Relaxed point defects in ZrNbFO4 (Cc)

Each is one defect in a periodic cell, named by the atoms that it adds and removes. Nearby atoms may have rearranged, and its site needn't be the most stable one. Unless it was free, the lattice is the bulk crystal's, which may come from another functional.

Zr in place of one F atom (F9Nb10O40Zr11, charge +5), loosely relaxed in r2SCAN:
70
Lattice="6.6375 -7.3899 -0.138 -8.0936 -2.4633 5.6802 -5.1815 -7.3899 -5.4041" pbc="T T T"
Nb -0.947 -13.236 -4.223
Zr -3.634 -10.947 -4.056
F -5.515 -6.812 -4.096
Zr -6.192 -8.73 -3.671
O -1.433 -15.078 -3.545
O -1.785 -10.101 -3.406
O 2.189 -11.92 -3.223
O -4.433 -9.325 -2.973
O -7.272 -10.108 -2.702
O -0.668 -12.469 -2.599
O -0.544 -7.576 -2.558
O 3.167 -9.504 -2.224
O -3.293 -11.829 -1.99
O -3.162 -6.951 -2.041
F -6.237 -7.913 -1.513
Zr 2.193 -6.297 -1.476
Zr 2.062 -11.329 -1.417
Nb -1.648 -11.138 -1.35
F 0.274 -10.273 -1.358
Nb -1.519 -6.242 -1.378
Zr -4.403 -13.65 -1.303
F -6.312 -12.735 -1.259
F 0.355 -5.285 -1.34
Nb -8.254 -8.639 -1.159
Zr -4.169 -8.604 -1.051
O 4.202 -7.064 -0.822
O -2.478 -4.616 -0.678
O -2.43 -14.466 -0.628
O -2.383 -9.49 -0.571
O -9.072 -12.031 -0.504
O -5.111 -15.226 -0.375
O -5.137 -10.155 -0.37
O 1.548 -7.805 -0.422
O -5.123 -5.524 -0.263
O 1.316 -2.479 -0.237
O -1.462 -2.212 0.046
O -1.348 -12.091 0.18
O -1.381 -7.12 0.224
O -7.944 -14.518 0.344
O -7.93 -9.649 0.303
O 2.588 -5.211 0.559
O -4.055 -2.982 0.722
O -3.993 -12.694 0.75
O -10.523 -10.169 0.903
O -3.926 -7.8 0.883
Nb -2.508 -3.939 1.205
Zr -5.274 -11.015 1.321
Zr 1.564 -8.538 1.338
F -0.412 -4.349 1.348
F -7.112 -11.949 1.465
F -0.342 -9.407 1.493
Nb -2.25 -8.56 1.465
Nb -8.966 -10.996 1.587
Zr -11.555 -8.359 1.615
F -7.124 -7.014 1.561
Zr -5.246 -6.147 1.571
Nb -8.973 -5.983 1.569
O -3.183 -10.172 2.131
O -3.241 -5.361 2.154
O -9.742 -7.616 2.297
O 1.006 -6.95 2.32
O -5.799 -9.487 2.434
O -5.874 -4.572 2.536
O -2.023 -7.641 3.023
O -8.73 -5.016 3.117
O -4.623 -2.051 3.512
O -4.698 -7.017 3.592
Nb -3.382 -11.138 3.914
Nb -3.044 -6.259 4.149
Zr -5.628 -3.812 4.288

Zr in place of one F atom (F9Nb10O40Zr11, charge -1), loosely relaxed in r2SCAN:
70
Lattice="6.6375 -7.3899 -0.138 -8.0936 -2.4633 5.6802 -5.1815 -7.3899 -5.4041" pbc="T T T"
Nb -0.626 -13.434 -4.333
Zr -3.573 -11.119 -4.023
Zr -3.756 -6.026 -3.989
Zr -6.271 -8.615 -3.593
O -1.598 -15.186 -3.405
O -1.783 -10.15 -3.372
O 2.175 -11.892 -3.126
O -4.494 -9.426 -2.981
O -0.686 -12.567 -2.606
O -0.67 -7.617 -2.566
O -7.377 -10.125 -2.4
O 3.376 -9.385 -2.051
O -3.299 -7.037 -1.97
O -3.297 -11.863 -1.927
Nb -1.531 -11.299 -1.404
Zr 2.257 -11.116 -1.357
F 0.315 -10.276 -1.359
Nb -1.66 -6.248 -1.396
F 0.242 -5.289 -1.365
F -6.313 -12.718 -1.252
F -6.204 -7.954 -1.347
Zr 2.156 -6.19 -1.343
Zr -4.406 -13.636 -1.183
Nb -8.315 -8.717 -1.176
Zr -4.154 -8.874 -1.066
O 4.081 -6.904 -0.883
O -2.484 -14.485 -0.612
O -2.333 -9.586 -0.56
O -2.529 -4.662 -0.63
O -9.133 -11.968 -0.449
O 1.474 -7.772 -0.379
O 1.373 -2.744 -0.269
O -5.191 -15.16 -0.229
O -5.134 -10.285 -0.172
O -5.171 -5.267 -0.231
O -1.48 -2.348 0.11
O -1.388 -12.158 0.207
O -1.389 -7.132 0.196
O -7.977 -14.446 0.308
O -8.026 -9.628 0.391
O 2.57 -5.273 0.579
O -4.005 -12.711 0.837
O -3.942 -7.813 0.796
O -4.015 -2.86 0.821
O -10.661 -10.221 0.96
Nb -2.358 -3.746 1.322
F -0.317 -9.38 1.434
Nb -2.242 -8.567 1.441
Zr 1.609 -8.466 1.402
F -0.372 -4.508 1.445
Nb -9.033 -11.015 1.546
Zr -5.138 -6.085 1.503
F -7.069 -11.863 1.62
F -7.065 -6.978 1.565
Nb -9.007 -6.083 1.617
Zr -5.151 -10.974 1.653
O -3.18 -10.131 2.168
O -3.235 -5.319 2.157
O -9.874 -7.699 2.315
O 0.869 -6.96 2.434
O -5.889 -9.407 2.532
O -5.884 -4.599 2.56
O -2.073 -7.605 2.977
O -8.784 -5.118 3.131
O -4.738 -6.994 3.551
O -4.768 -2.062 3.61
F -1.064 -10.217 4.01
Nb -3.106 -6.167 4.09
Nb -3.019 -10.943 4.184
Zr -5.839 -3.828 4.315

Zr in place of one F atom (F9Nb10O40Zr11, charge +4, atomic moments summing to 0.7 μB), loosely relaxed in r2SCAN:
70
Lattice="6.6375 -7.3899 -0.138 -8.0936 -2.4633 5.6802 -5.1815 -7.3899 -5.4041" pbc="T T T"
Nb -0.931 -13.158 -4.104
Zr -3.705 -10.985 -3.994
Zr -6.318 -8.544 -3.751
O -1.569 -15.046 -3.431
O -1.805 -10.159 -3.379
O 2.067 -12.13 -3.151
O -4.528 -9.202 -3.082
O -7.263 -10.007 -2.711
O -0.624 -7.628 -2.578
O -0.628 -12.49 -2.432
O 3.298 -9.515 -2.179
O -3.175 -6.971 -1.981
O -3.304 -11.832 -1.923
F -6.259 -7.897 -1.47
Zr 2.102 -11.287 -1.417
Zr 2.231 -6.31 -1.354
Nb -1.644 -11.129 -1.313
F 0.289 -10.261 -1.339
Nb -1.522 -6.277 -1.345
F 0.362 -5.361 -1.346
Zr -4.447 -13.632 -1.248
F -6.351 -12.726 -1.198
Nb -8.293 -8.665 -1.155
Zr -4.216 -8.673 -1.078
O -2.461 -14.478 -0.604
O -2.398 -9.478 -0.582
O 4.237 -7.15 -0.647
O -2.469 -4.645 -0.634
O -9.141 -12.009 -0.463
O 1.516 -7.838 -0.387
O -5.126 -15.191 -0.29
O -5.136 -10.2 -0.304
O 1.485 -2.809 -0.31
O -5.104 -5.407 -0.177
O -1.4 -2.304 0.098
O -1.367 -12.048 0.25
O -7.982 -9.671 0.327
O -1.346 -7.137 0.264
O -7.946 -14.54 0.38
O 2.528 -5.28 0.647
O -4.04 -2.943 0.748
O -4.01 -12.713 0.814
O -3.943 -7.795 0.848
O -10.621 -10.235 0.947
Nb -2.499 -3.896 1.239
Zr -5.245 -10.988 1.449
Zr 1.549 -8.516 1.403
F -7.091 -11.942 1.548
F -0.367 -9.407 1.528
Nb -2.262 -8.515 1.493
F -7.107 -7.013 1.515
F -0.439 -4.446 1.464
Nb -9.013 -11.051 1.557
Zr -5.228 -6.14 1.606
Nb -8.961 -5.995 1.557
Zr -11.476 -8.384 1.659
O -3.185 -10.169 2.168
O -3.238 -5.316 2.22
O -9.733 -7.647 2.331
O 0.895 -6.963 2.382
O -5.804 -9.459 2.521
O -5.879 -4.578 2.578
O -2.079 -7.604 3.032
O -8.708 -5.116 3.135
O -4.7 -7.033 3.627
O -4.665 -2.089 3.558
Nb -3.214 -11.098 3.96
Nb -3.116 -6.176 4.219
Zr -5.93 -3.755 4.311
F -1.219 -10.314 4.437

Zr in place of one O atom (F10Nb10O39Zr11, charge +2), loosely relaxed in r2SCAN:
70
Lattice="6.6375 -7.3899 -0.138 -8.0936 -2.4633 5.6802 -5.1815 -7.3899 -5.4041" pbc="T T T"
Nb -0.981 -13.474 -4.086
Zr -3.904 -6.298 -4.056
Zr -3.777 -11.012 -3.972
F -5.775 -7.1 -3.926
O -1.807 -10.289 -3.394
O -1.819 -15.071 -3.3
O 2.539 -12.04 -3.155
O -4.41 -9.425 -3.006
O -0.756 -7.628 -2.675
O -0.627 -12.542 -2.574
O -7.273 -10.042 -2.444
O 3.334 -9.37 -2.092
O -3.32 -7.014 -2.034
O -3.258 -11.99 -1.924
F 0.328 -5.431 -1.559
Zr 2.231 -11.168 -1.445
Nb -1.658 -11.088 -1.41
F 0.313 -10.276 -1.435
Nb -1.758 -6.219 -1.355
Nb -8.299 -8.702 -1.306
Zr 2.31 -6.269 -1.299
Zr -4.449 -8.723 -1.205
Zr -4.465 -13.667 -1.137
F -6.323 -12.774 -1.142
F -6.354 -7.83 -1.115
O 4.162 -7.026 -0.735
O -2.5 -9.542 -0.636
O -2.481 -4.595 -0.599
O -9.161 -12.096 -0.487
O 1.492 -7.769 -0.359
O -5.133 -5.282 -0.304
O 1.461 -2.887 -0.34
O -5.095 -15.232 -0.176
O -5.168 -10.258 -0.231
O -8.963 -7.256 -0.031
O -1.28 -12.027 0.159
O -1.303 -7.243 0.182
O -1.415 -2.193 0.221
O -7.963 -9.855 0.255
O -8.01 -14.591 0.385
O 2.567 -5.334 0.652
O -4.082 -12.649 0.832
O -3.979 -7.73 0.762
O -4.032 -2.854 0.797
O -10.566 -10.229 0.943
Nb -2.322 -13.119 1.377
Nb -2.315 -8.479 1.37
Zr 1.411 -8.524 1.413
F -0.472 -4.519 1.406
Nb -2.371 -3.572 1.395
Nb -8.989 -11.255 1.453
F -0.446 -9.487 1.481
Zr -4.948 -5.9 1.509
Zr -5.121 -10.881 1.574
F -6.878 -6.765 1.628
F -7.008 -11.92 1.677
Zr -8.066 -8.497 1.826
O -3.289 -10.085 2.165
O -3.121 -5.208 2.193
O -6.169 -9.297 2.456
O 0.761 -7.012 2.488
O -5.839 -4.472 2.534
O -2.083 -7.606 2.968
O -8.697 -5.033 3.221
O -4.693 -7.023 3.54
O -4.769 -2.055 3.611
Nb -3.085 -11.117 4.203
Nb -3.067 -6.299 4.205
Zr -5.914 -3.831 4.326
F -1.141 -10.223 4.361

Zr in place of one O atom (F10Nb10O39Zr11, charge +4), loosely relaxed in r2SCAN:
70
Lattice="6.6375 -7.3899 -0.138 -8.0936 -2.4633 5.6802 -5.1815 -7.3899 -5.4041" pbc="T T T"
Nb -0.962 -13.435 -4.079
Zr -3.908 -6.304 -4.047
Zr -3.807 -11.009 -3.945
F -5.773 -7.087 -3.887
O -1.802 -15.081 -3.335
O -1.802 -10.193 -3.346
O 2.673 -12.05 -3.143
O -4.432 -9.418 -2.994
O -0.813 -7.323 -2.944
O -0.631 -12.507 -2.561
O -7.265 -10.028 -2.427
O 3.315 -9.392 -2.064
O -3.251 -7.044 -1.988
O -3.242 -11.971 -1.924
F 0.306 -5.439 -1.614
Zr 2.235 -11.204 -1.439
Nb -1.649 -11.088 -1.366
F 0.327 -10.286 -1.401
Nb -8.37 -8.663 -1.413
Nb -1.69 -6.258 -1.258
Zr 2.321 -6.237 -1.253
Zr -4.469 -8.714 -1.194
Zr -4.442 -13.698 -1.147
F -6.298 -12.784 -1.113
F -6.383 -7.868 -0.99
O 4.148 -7.033 -0.723
O -2.5 -9.519 -0.591
O -2.433 -4.634 -0.597
O -9.152 -12.06 -0.47
O 1.439 -7.729 -0.375
O -5.101 -5.348 -0.338
O 1.474 -2.948 -0.348
O -5.096 -15.247 -0.163
O -5.138 -10.26 -0.175
O -8.945 -7.23 -0.157
O -1.279 -11.99 0.209
O -7.953 -9.797 0.219
O -1.344 -7.203 0.232
O -1.381 -2.212 0.251
O -8.001 -14.587 0.388
O 2.584 -5.307 0.684
O -4.057 -12.691 0.838
O -3.995 -7.746 0.814
O -4.013 -2.893 0.784
O -10.699 -10.308 0.857
Nb -9.126 -11.274 1.326
Nb -2.298 -13.132 1.4
F -0.496 -9.463 1.424
Nb -2.426 -8.609 1.424
Zr 1.374 -8.56 1.366
F -0.466 -4.546 1.429
Nb -2.344 -3.569 1.424
Zr -4.892 -5.842 1.513
Zr -5.179 -11.018 1.562
F -6.855 -6.653 1.63
F -7.117 -11.865 1.726
Zr -7.794 -8.482 1.713
O -3.316 -10.142 2.191
O -3.069 -5.21 2.232
O -6.056 -9.294 2.467
O 0.796 -7.055 2.485
O -5.839 -4.421 2.471
O -2.095 -7.655 2.991
O -8.705 -5.044 3.237
O -4.694 -6.968 3.552
O -4.803 -2.087 3.582
Nb -3.123 -11.142 4.245
Nb -3.023 -6.337 4.168
F -1.202 -10.212 4.317
Zr -6.029 -3.869 4.281

Zr in place of one O atom (F10Nb10O39Zr11, charge +6), loosely relaxed in r2SCAN:
70
Lattice="6.6375 -7.3899 -0.138 -8.0936 -2.4633 5.6802 -5.1815 -7.3899 -5.4041" pbc="T T T"
Nb -0.815 -13.422 -4.014
Zr -3.837 -11.004 -4.015
F -5.525 -6.842 -3.993
O -1.834 -10.256 -3.355
O -1.69 -15.116 -3.292
O 2.43 -11.824 -3.268
O -4.429 -9.481 -2.95
O -0.687 -7.589 -2.818
O -7.118 -10.359 -2.552
O -0.575 -12.467 -2.504
O 3.395 -9.414 -2.066
O -3.228 -6.962 -2.091
O -3.319 -11.975 -1.958
Nb -8.073 -9.081 -1.72
F 0.375 -5.482 -1.607
Zr 2.075 -11.097 -1.517
Zr -4.703 -13.46 -1.409
Nb -1.726 -11.111 -1.354
F 0.195 -10.22 -1.353
Nb 4.998 -8.642 -1.36
Nb -1.631 -6.332 -1.359
Zr -4.441 -8.652 -1.226
F -6.43 -7.851 -1.178
F -6.515 -12.603 -1.144
Zr 2.376 -6.251 -1.098
O -2.36 -4.63 -0.72
O -2.538 -9.573 -0.575
O 4.217 -7.023 -0.642
O -9.15 -11.982 -0.532
O 1.489 -7.808 -0.388
O -5.022 -5.311 -0.377
O 1.526 -2.92 -0.395
O -4.602 -15.04 -0.291
O -5.261 -10.103 -0.133
O -1.419 -12.224 0.125
O -8.118 -9.549 0.198
O -1.395 -7.238 0.169
O -1.332 -2.235 0.281
O -8.059 -14.506 0.373
O -4.047 -12.593 0.747
O -3.986 -2.896 0.687
O -3.999 -7.749 0.818
O 2.671 -5.333 0.784
O -10.705 -10.311 0.87
Nb -2.405 -3.813 1.092
Nb -9.205 -11.328 1.324
F -0.497 -9.443 1.444
Zr 1.385 -8.561 1.397
Zr -5.043 -5.918 1.449
F -0.434 -4.661 1.376
Nb -2.426 -13.107 1.53
Nb -2.412 -8.556 1.472
F -7.063 -6.764 1.493
F -7.114 -11.711 1.596
Zr -5.113 -10.984 1.555
Zr -11.704 -8.459 1.553
Zr -7.657 -8.695 1.891
O -9.502 -7.594 2.1
O -3.185 -5.256 2.107
O -3.256 -10.13 2.191
O 0.769 -6.992 2.349
O -5.925 -4.479 2.423
O -5.918 -9.338 2.599
O -2.055 -7.567 3.014
O -8.619 -4.958 3.247
O -4.683 -2.193 3.422
O -4.777 -6.975 3.536
Nb -3.144 -6.301 4.151
Zr -6.04 -3.823 4.216
F -1.187 -10.148 4.299

Zr in place of one O atom (F10Nb10O39Zr11, charge +3, atomic moments summing to 0.9 μB), loosely relaxed in r2SCAN:
70
Lattice="6.6375 -7.3899 -0.138 -8.0936 -2.4633 5.6802 -5.1815 -7.3899 -5.4041" pbc="T T T"
Nb -0.927 -13.427 -4.077
Zr -3.893 -6.262 -4.086
Zr -3.788 -11.037 -3.999
F -5.739 -7.097 -3.894
O -1.811 -10.237 -3.368
O -1.828 -15.046 -3.263
O 2.615 -12.032 -3.147
O -4.426 -9.476 -3
O -0.771 -7.418 -2.894
O -0.599 -12.507 -2.537
O -7.267 -10.043 -2.439
O 3.328 -9.389 -2.084
O -3.262 -7.04 -2.042
O -3.248 -12.001 -1.922
F 0.32 -5.48 -1.568
Zr 2.222 -11.178 -1.439
Nb -1.636 -11.119 -1.375
F 0.313 -10.268 -1.392
Nb -8.331 -8.668 -1.384
Nb -1.713 -6.247 -1.299
Zr -4.582 -13.572 -1.221
Zr -4.43 -8.748 -1.218
Zr 2.326 -6.289 -1.226
F -6.41 -12.687 -1.146
F -6.326 -7.889 -1.01
O 4.166 -7.051 -0.703
O -2.481 -9.537 -0.599
O -2.458 -4.631 -0.62
O -9.179 -12.026 -0.513
O 1.456 -7.787 -0.358
O 1.458 -2.917 -0.369
O -5.13 -5.318 -0.336
O -5.012 -15.164 -0.179
O -5.115 -10.296 -0.205
O -8.77 -7.292 -0.001
O -1.303 -12.028 0.206
O -1.342 -7.201 0.199
O -1.385 -2.237 0.225
O -7.928 -9.83 0.268
O -8.036 -14.555 0.404
O 2.569 -5.329 0.654
O -4.084 -12.696 0.814
O -3.993 -7.742 0.791
O -4.011 -2.871 0.782
O -10.68 -10.281 0.877
Nb -9.109 -11.291 1.344
Nb -2.35 -13.164 1.389
Nb -2.4 -8.567 1.414
Zr 1.408 -8.543 1.425
F -0.468 -4.558 1.431
Nb -2.357 -3.582 1.417
F -0.476 -9.444 1.452
Zr -4.939 -5.859 1.497
Zr -5.172 -10.977 1.569
F -7.082 -11.906 1.713
Zr -7.834 -8.498 1.754
F -6.881 -6.665 1.782
O -3.306 -10.119 2.187
O -3.108 -5.233 2.187
O -6.055 -9.302 2.469
O 0.734 -7.012 2.465
O -5.818 -4.397 2.467
O -2.102 -7.625 2.99
O -8.694 -5.031 3.212
O -4.737 -6.991 3.542
O -4.795 -2.067 3.6
Nb -3.095 -11.146 4.225
Nb -3.101 -6.324 4.166
F -1.184 -10.187 4.337
Zr -5.99 -3.836 4.279

Zr in place of one O atom (F10Nb10O39Zr11, charge +5, atomic moments summing to 0.7 μB), loosely relaxed in r2SCAN:
70
Lattice="6.6375 -7.3899 -0.138 -8.0936 -2.4633 5.6802 -5.1815 -7.3899 -5.4041" pbc="T T T"
Nb -0.94 -13.429 -4.062
Zr -3.881 -6.264 -4.1
Zr -3.805 -11.001 -3.978
F -5.742 -7.055 -3.902
O -1.799 -10.177 -3.351
O -1.794 -15.069 -3.26
O 2.805 -12.042 -3.144
O -4.433 -9.437 -2.998
O -0.839 -7.273 -2.971
O -0.614 -12.497 -2.554
O -7.278 -10.038 -2.404
O 3.299 -9.392 -2.071
O -3.248 -7.045 -1.996
O -3.231 -11.978 -1.921
F 0.286 -5.465 -1.661
Zr 2.249 -11.212 -1.452
Nb -1.648 -11.043 -1.401
F 0.338 -10.287 -1.422
Nb -8.329 -8.692 -1.395
Zr -4.626 -13.56 -1.252
Zr -4.463 -8.707 -1.209
Nb -1.696 -6.284 -1.233
Zr 2.333 -6.297 -1.223
F -6.442 -12.662 -1.122
F -6.361 -7.866 -0.965
O 4.149 -7.076 -0.709
O -2.494 -9.514 -0.599
O -2.43 -4.656 -0.557
O -9.19 -12.054 -0.465
O -5.116 -5.35 -0.365
O 1.442 -2.953 -0.382
O 1.409 -7.754 -0.347
O -5.036 -15.148 -0.188
O -5.123 -10.26 -0.185
O -8.787 -7.341 0.081
O -1.244 -11.928 0.211
O -7.911 -9.835 0.25
O -1.374 -2.244 0.247
O -1.358 -7.224 0.25
O -8.011 -14.589 0.393
O -4.056 -12.672 0.739
O 2.597 -5.323 0.685
O -10.712 -10.3 0.842
O -4 -7.748 0.829
O -4 -2.898 0.779
Nb -2.298 -13.094 1.282
Nb -9.122 -11.245 1.309
Zr 1.364 -8.586 1.396
Nb -2.348 -3.588 1.42
Zr -5.184 -11.032 1.545
F -0.51 -9.453 1.451
Nb -2.441 -8.608 1.451
Zr -4.921 -5.831 1.486
F -0.456 -4.566 1.501
F -7.127 -11.877 1.736
Zr -7.7 -8.51 1.718
F -6.861 -6.625 1.763
O -3.301 -10.177 2.171
O -3.096 -5.216 2.233
O -5.814 -4.368 2.447
O -6.014 -9.323 2.478
O 0.79 -7.046 2.466
O -2.101 -7.642 3.017
O -8.803 -5.155 3.191
O -4.744 -6.974 3.557
O -4.784 -2.064 3.624
Nb -3.118 -11.188 4.225
Nb -3.093 -6.353 4.167
F -1.219 -10.243 4.254
Zr -6.027 -3.869 4.271

Nb in place of one F atom (F9Nb11O40Zr10, charge +2), loosely relaxed in r2SCAN:
70
Lattice="6.6375 -7.3899 -0.138 -8.0936 -2.4633 5.6802 -5.1815 -7.3899 -5.4041" pbc="T T T"
Nb -0.706 -13.257 -4.076
Zr -3.631 -11.026 -4.018
Zr -3.779 -6.075 -4.043
Nb -6.398 -8.377 -3.838
O -1.648 -15.103 -3.359
O -1.803 -10.125 -3.374
O 2.128 -11.971 -3.141
O -4.618 -9.31 -3.126
O -7.233 -10.004 -2.662
O -0.664 -7.574 -2.583
O -0.579 -12.504 -2.374
O 3.358 -9.434 -2.087
O -3.339 -7.031 -1.964
O -3.31 -11.828 -1.93
F -6.264 -7.903 -1.479
Zr 2.161 -11.196 -1.377
Nb -1.71 -6.277 -1.412
F 0.178 -5.261 -1.352
F -6.345 -12.699 -1.286
Nb -1.603 -11.204 -1.292
F 0.297 -10.23 -1.255
Zr 2.036 -6.062 -1.298
Zr -4.449 -13.617 -1.228
Zr -4.264 -8.854 -1.172
Nb -8.304 -8.677 -1.193
O -2.493 -14.487 -0.61
O -2.416 -9.522 -0.58
O -2.502 -4.611 -0.638
O -9.086 -11.976 -0.477
O 1.687 -7.735 -0.375
O 1.536 -2.908 -0.382
O -5.195 -15.148 -0.257
O 4.673 -7.269 -0.335
O -5.205 -10.239 -0.201
O -5.131 -5.335 -0.194
O -1.192 -2.377 0.108
O -1.405 -7.127 0.195
O -1.445 -12.098 0.275
O -7.997 -9.648 0.323
O -7.963 -14.404 0.387
O 2.639 -5.29 0.614
O -4.046 -12.696 0.827
O -3.985 -7.838 0.784
O -3.946 -2.874 0.766
O -10.644 -10.237 0.921
Nb -2.4 -3.854 1.304
F -0.367 -9.364 1.423
Nb -2.301 -8.531 1.429
Zr 1.569 -8.497 1.392
Nb -9.029 -11.014 1.544
F -7.125 -7.025 1.526
Zr -5.224 -6.163 1.528
F -0.387 -4.525 1.451
Zr -5.196 -10.915 1.613
Nb -9.086 -6.142 1.564
F -7.069 -11.846 1.653
O -3.243 -5.295 2.145
O -3.168 -10.155 2.223
O -9.933 -7.729 2.294
O 0.872 -6.98 2.41
O -5.857 -4.606 2.522
O -5.788 -9.372 2.643
O -2.095 -7.586 2.971
O -8.739 -5.222 3.116
O -4.685 -2.109 3.543
O -4.692 -7.028 3.601
Nb -3.051 -11.162 4.044
F -1.067 -10.323 4.144
Nb -3.082 -6.192 4.183
Zr -5.832 -3.842 4.28

Nb in place of one F atom (F9Nb11O40Zr10, charge +4), loosely relaxed in r2SCAN:
70
Lattice="6.6375 -7.3899 -0.138 -8.0936 -2.4633 5.6802 -5.1815 -7.3899 -5.4041" pbc="T T T"
Nb -0.764 -13.254 -4.08
Zr -3.62 -11.115 -4.027
Zr -3.498 -5.975 -4.007
Nb -6.307 -8.612 -3.738
O -1.542 -15.112 -3.449
O -1.824 -10.151 -3.363
O 2.009 -12.122 -3.136
O -4.569 -9.133 -3.117
O -7.269 -9.995 -2.666
O -0.626 -7.613 -2.584
O -0.67 -12.52 -2.416
O 3.31 -9.503 -2.191
O -3.185 -6.963 -1.952
O -3.327 -11.814 -1.907
Zr 2.118 -11.255 -1.414
F -6.274 -7.901 -1.409
Nb -1.518 -6.265 -1.378
Nb -1.653 -11.139 -1.295
F 0.283 -10.276 -1.332
Zr 2.255 -6.31 -1.33
F 0.372 -5.352 -1.333
Zr -4.443 -13.639 -1.233
F -6.348 -12.724 -1.204
Nb -8.3 -8.673 -1.143
Zr -4.227 -8.661 -1.072
O 4.225 -7.122 -0.725
O -2.471 -14.477 -0.599
O -2.403 -9.466 -0.588
O -2.445 -4.614 -0.626
O -9.132 -12.015 -0.449
O 1.509 -7.842 -0.387
O -5.136 -15.189 -0.266
O -5.148 -10.195 -0.319
O 1.497 -2.82 -0.286
O -5.086 -5.371 -0.16
O -1.379 -2.228 0.106
O -1.399 -12.05 0.271
O -7.98 -9.679 0.339
O -1.34 -7.107 0.253
O -7.909 -14.548 0.366
O 2.621 -5.337 0.667
O -4.031 -12.697 0.813
O -3.945 -7.783 0.837
O -4.01 -2.925 0.757
O -10.629 -10.239 0.943
Nb -2.492 -3.91 1.241
Zr -5.277 -10.982 1.433
Zr 1.569 -8.508 1.408
F -0.358 -9.391 1.508
Nb -2.241 -8.481 1.456
F -7.131 -7.013 1.522
F -0.43 -4.397 1.469
F -7.107 -11.948 1.563
Nb -9.032 -11.056 1.554
Zr -5.252 -6.143 1.602
Nb -9.005 -6.021 1.568
O -3.164 -10.164 2.122
O -3.24 -5.305 2.219
O -9.819 -7.66 2.326
O 0.916 -6.949 2.386
O -5.777 -9.455 2.53
O -5.882 -4.578 2.575
O -2.08 -7.592 3.013
O -8.733 -5.151 3.147
O -4.703 -7.016 3.623
O -4.678 -2.094 3.573
Nb -3.208 -11.038 3.89
Nb -3.113 -6.184 4.223
Zr -5.929 -3.77 4.314
F -1.205 -10.31 4.35

Nb in place of one F atom (F9Nb11O40Zr10, charge +6), loosely relaxed in r2SCAN:
70
Lattice="6.6375 -7.3899 -0.138 -8.0936 -2.4633 5.6802 -5.1815 -7.3899 -5.4041" pbc="T T T"
O 1.057 -14.096 -4.293
Zr -3.495 -10.805 -4.024
Nb -0.896 -13.48 -3.931
Zr -3.552 -6.784 -3.711
O -1.628 -10.142 -3.385
O -1.754 -14.994 -3.211
O -4.141 -8.981 -3.129
O -0.884 -7.546 -2.562
O -0.54 -12.467 -2.46
O -7.196 -9.925 -2.341
O 3.294 -9.536 -2.137
O -3.22 -11.828 -1.976
O -9.874 -9.435 -1.776
O -3.368 -6.889 -1.677
Zr 2.285 -6.211 -1.305
F 0.311 -5.436 -1.289
Zr -4.335 -13.39 -1.193
F -6.332 -12.842 -1.173
Nb -1.541 -11.166 -1.246
F 0.328 -10.209 -1.223
Zr -4.458 -8.764 -1.184
Nb -1.644 -6.115 -1.158
Nb -8.295 -8.648 -1.083
F -6.31 -7.771 -0.985
Zr 2.25 -10.98 -0.912
O 4.464 -7.005 -0.856
O -2.579 -14.453 -0.478
O -9.078 -11.914 -0.53
O -2.441 -9.504 -0.544
O -2.461 -4.492 -0.527
O 1.509 -2.859 -0.441
O -5.102 -10.385 -0.327
O 1.737 -7.789 -0.28
O -5.151 -5.283 -0.29
O -5.186 -15.305 0
O -8 -14.361 0.185
O -1.367 -2.165 0.223
O -1.488 -12.122 0.265
O -7.93 -9.634 0.414
O -1.399 -7.098 0.355
O 2.761 -5.235 0.678
O -10.509 -10.335 0.8
O -4.027 -7.841 0.82
O -4.125 -12.745 0.902
O -3.957 -2.813 0.992
Nb -2.388 -8.666 1.287
Zr -5.395 -6.242 1.382
Zr -5.19 -10.905 1.538
F -0.4 -9.399 1.499
Zr 1.479 -8.416 1.536
Nb -2.146 -3.474 1.52
Nb -8.835 -11.034 1.633
F -7.26 -7.047 1.591
Nb -9.211 -6.245 1.633
F -0.246 -4.279 1.599
F -7.008 -11.966 1.662
O -2.951 -5.188 2.094
O -3.207 -10.196 2.159
O -10.136 -7.717 2.434
O -5.653 -4.635 2.45
O -5.895 -9.42 2.588
O 0.688 -6.976 2.584
O -2.083 -7.752 3.065
O -8.737 -5.192 3.131
O -4.718 -6.964 3.428
Nb -3.221 -5.912 3.853
Nb -3.136 -11.321 4.076
F -1.123 -10.262 4.154
Zr -5.815 -3.851 4.196
Nb -1.757 -8.336 4.892
